Relaxed structures: P63/mmc Mg(0001) on Fm-3m RbI(100)

15 cells of Mg(0001) on 5 of RbI(100), with [25-70] along [01-3]; the film is strained by +4.1% and +0.2% in the plane and −1.0% along its normal. The learned potential PET-MAD placed the film on the substrate, for up to three pairs of terminations. DFT then relaxed up to 6 Å on each side of the interface, with the rest of the substrate held and the rest of the film rigid, and the same atoms of each slab alone.

The interface (I25Mg75Rb25), relaxed in r2SCAN+rVV10:
125
Lattice="5.1726 10.3452 0 -10.3452 5.1726 0 0 0 43.2" pbc="T T F"
Rb 0.001 0.005 7.321
I -2.587 2.59 7.296
Rb -5.171 5.177 7.321
Rb 0.001 5.177 7.321
I -7.759 7.763 7.296
I -2.587 7.763 7.296
I 2.586 7.763 7.296
Rb -5.171 10.35 7.321
Rb 0.001 10.35 7.321
I -2.587 12.936 7.296
I -0.005 0.002 10.967
Rb -2.576 2.596 10.959
I -5.178 5.175 10.967
I -0.005 5.175 10.967
Rb -7.748 7.769 10.959
Rb -2.576 7.769 10.959
Rb 2.597 7.769 10.959
I -5.178 10.347 10.967
I -0.005 10.347 10.967
Rb -2.576 12.942 10.959
Rb 0 0 14.624
I -2.586 2.586 14.624
Rb -5.173 5.173 14.624
Rb 0 5.173 14.624
I -7.759 7.759 14.624
I -2.586 7.759 14.624
I 2.586 7.759 14.624
Rb -5.173 10.345 14.624
Rb 0 10.345 14.624
I -2.586 12.931 14.624
Rb -2.577 2.571 18.247
Rb -2.576 7.734 18.247
I -10.319 5.165 18.26
I -5.181 5.152 18.264
I 0.021 5.151 18.256
Rb -7.742 7.751 18.297
Rb 2.596 7.753 18.257
I -5.164 10.329 18.257
I 0 10.336 18.256
Rb -2.584 12.909 18.296
I -2.578 2.564 21.83
I -2.587 7.748 21.826
I 2.614 7.729 21.844
Rb -5.132 5.137 21.899
Rb -0.004 5.17 21.896
Rb -5.161 10.319 21.894
Rb 0.018 10.31 21.897
Rb 5.147 10.34 21.893
I -7.726 7.736 21.995
I -2.619 12.916 21.985
Mg -7.376 7.877 25.283
Mg -3.213 12.709 25.319
Mg -3.231 4.087 25.609
Mg 1.94 5.804 25.624
Mg -1.164 6.497 25.64
Mg -4.274 7.186 25.609
Mg 4.018 8.216 25.561
Mg -2.196 9.605 25.607
Mg 2.971 11.319 25.583
Mg -0.134 3.389 25.669
Mg -6.335 4.784 25.693
Mg -9.444 5.465 25.704
Mg 0.902 8.905 25.661
Mg -5.307 10.299 25.722
Mg -0.126 12.01 25.674
Mg -3.508 2.264 28.224
Mg 1.681 3.973 28.198
Mg -1.439 4.679 28.245
Mg -7.648 6.088 28.219
Mg 0.625 7.081 28.245
Mg -2.485 7.791 28.217
Mg -5.591 8.461 28.225
Mg 2.709 9.503 28.218
Mg -3.501 10.905 28.215
Mg -6.626 11.588 28.245
Mg -1.459 13.298 28.219
Mg -4.532 13.965 28.207
Mg -0.418 1.569 28.257
Mg -4.541 5.366 28.25
Mg -0.407 10.19 28.256
Mg -0.113 3.397 30.811
Mg -3.216 4.087 30.811
Mg -6.32 4.777 30.811
Mg -9.424 5.467 30.811
Mg 1.956 5.811 30.811
Mg -1.147 6.501 30.811
Mg -4.251 7.191 30.811
Mg -7.354 7.88 30.811
Mg 4.025 8.225 30.811
Mg 0.922 8.915 30.811
Mg -2.182 9.605 30.811
Mg -5.285 10.294 30.811
Mg 2.991 11.329 30.811
Mg -0.113 12.018 30.811
Mg -3.216 12.708 30.811
Mg -0.408 1.575 33.381
Mg -3.511 2.264 33.381
Mg 1.661 3.988 33.381
Mg -1.442 4.678 33.381
Mg -4.546 5.368 33.381
Mg -7.649 6.057 33.381
Mg 0.627 7.092 33.381
Mg -2.477 7.782 33.381
Mg -5.58 8.471 33.381
Mg 2.696 9.506 33.381
Mg -0.408 10.195 33.381
Mg -3.511 10.885 33.381
Mg -6.615 11.575 33.381
Mg -1.442 13.299 33.381
Mg -4.546 13.989 33.381
Mg -0.11 3.398 35.967
Mg -3.214 4.088 35.967
Mg -6.317 4.778 35.967
Mg -9.421 5.468 35.967
Mg 1.959 5.812 35.967
Mg -1.145 6.502 35.967
Mg -4.248 7.192 35.967
Mg -7.352 7.881 35.967
Mg 4.028 8.226 35.967
Mg 0.924 8.916 35.967
Mg -2.179 9.606 35.967
Mg -5.283 10.295 35.967
Mg 2.993 11.33 35.967
Mg -0.11 12.02 35.967
Mg -3.214 12.709 35.967

The strained slab of P63/mmc Mg(0001) alone (Mg75), relaxed in r2SCAN+rVV10:
75
Lattice="5.1726 10.3452 0 -10.3452 5.1726 0 0 0 24" pbc="T T F"
Mg -0.13 3.39 6.848
Mg -3.233 4.08 6.847
Mg -6.338 4.77 6.85
Mg -9.442 5.46 6.849
Mg 1.938 5.805 6.847
Mg -1.165 6.494 6.847
Mg -4.268 7.183 6.847
Mg -7.371 7.873 6.846
Mg 4.009 8.217 6.847
Mg 0.905 8.907 6.848
Mg -2.199 9.597 6.847
Mg -5.303 10.287 6.849
Mg 2.974 11.322 6.846
Mg -0.13 12.01 6.848
Mg -3.233 12.7 6.848
Mg -0.414 1.572 9.434
Mg -3.517 2.261 9.432
Mg 1.657 3.985 9.431
Mg -1.448 4.675 9.433
Mg -4.551 5.365 9.433
Mg -7.655 6.056 9.432
Mg 0.621 7.089 9.433
Mg -2.483 7.78 9.432
Mg -5.585 8.468 9.433
Mg 2.691 9.503 9.432
Mg -0.413 10.192 9.434
Mg -3.517 10.884 9.432
Mg -6.622 11.573 9.433
Mg -1.447 13.296 9.432
Mg -4.549 13.985 9.432
Mg -0.135 3.386 11.998
Mg -3.239 4.076 11.998
Mg -6.342 4.766 11.998
Mg -9.446 5.455 11.998
Mg 1.934 5.8 11.998
Mg -1.17 6.49 11.998
Mg -4.273 7.18 11.998
Mg -7.377 7.869 11.998
Mg 4.003 8.214 11.998
Mg 0.899 8.904 11.998
Mg -2.204 9.594 11.998
Mg -5.308 10.283 11.998
Mg 2.968 11.318 11.998
Mg -0.135 12.007 11.998
Mg -3.239 12.697 11.998
Mg -0.43 1.563 14.568
Mg -3.534 2.253 14.568
Mg 1.639 3.977 14.568
Mg -1.465 4.667 14.568
Mg -4.568 5.357 14.568
Mg -7.672 6.046 14.568
Mg 0.604 7.081 14.568
Mg -2.499 7.771 14.568
Mg -5.603 8.46 14.568
Mg 2.673 9.495 14.568
Mg -0.43 10.184 14.568
Mg -3.534 10.874 14.568
Mg -6.637 11.564 14.568
Mg -1.465 13.288 14.568
Mg -4.568 13.978 14.568
Mg -0.133 3.387 17.154
Mg -3.236 4.077 17.154
Mg -6.34 4.767 17.154
Mg -9.443 5.456 17.154
Mg 1.936 5.801 17.154
Mg -1.167 6.491 17.154
Mg -4.271 7.181 17.154
Mg -7.374 7.87 17.154
Mg 4.005 8.215 17.154
Mg 0.902 8.905 17.154
Mg -2.202 9.595 17.154
Mg -5.305 10.284 17.154
Mg 2.971 11.319 17.154
Mg -0.133 12.008 17.154
Mg -3.236 12.698 17.154
